Relaxed structures: Cu6Sn5 with Pd on 1 of 12 Cu sites and Zn on 1 of 10 Sn sites

The cell and atoms relaxed within their starting symmetry. The learned potential PET-MAD chose the sites of any additives.

The crystal (Cu11PdSn9Zn), relaxed in r2SCAN:
22
Lattice="6.5845 0.0238 0.0105 2.6073 6.0184 0.0275 1.271 0.8628 9.6783" pbc="T T T"
Sn 4.945 4.671 0.242
Cu 1.909 1.287 1.048
Sn 8.025 3.956 1.379
Cu 3.796 2.719 1.994
Sn 6.103 1.409 2.422
Cu 3.613 5.264 2.393
Cu 5.762 3.992 2.84
Sn 3.002 0.662 3.501
Pd 7.898 5.215 3.84
Sn 3.577 3.776 4.598
Cu 3.304 6.452 4.977
Sn 6.836 3.14 5.174
Cu 2.585 1.652 5.949
Sn 7.423 6.255 6.301
Cu 4.647 2.938 6.831
Cu 6.961 1.571 7.29
Zn 4.367 5.475 7.292
Cu 6.583 4.191 7.729
Sn 2.437 2.999 8.276
Cu 8.592 5.616 8.631
Sn 5.489 2.25 9.384
Cu 1.288 0.873 9.618
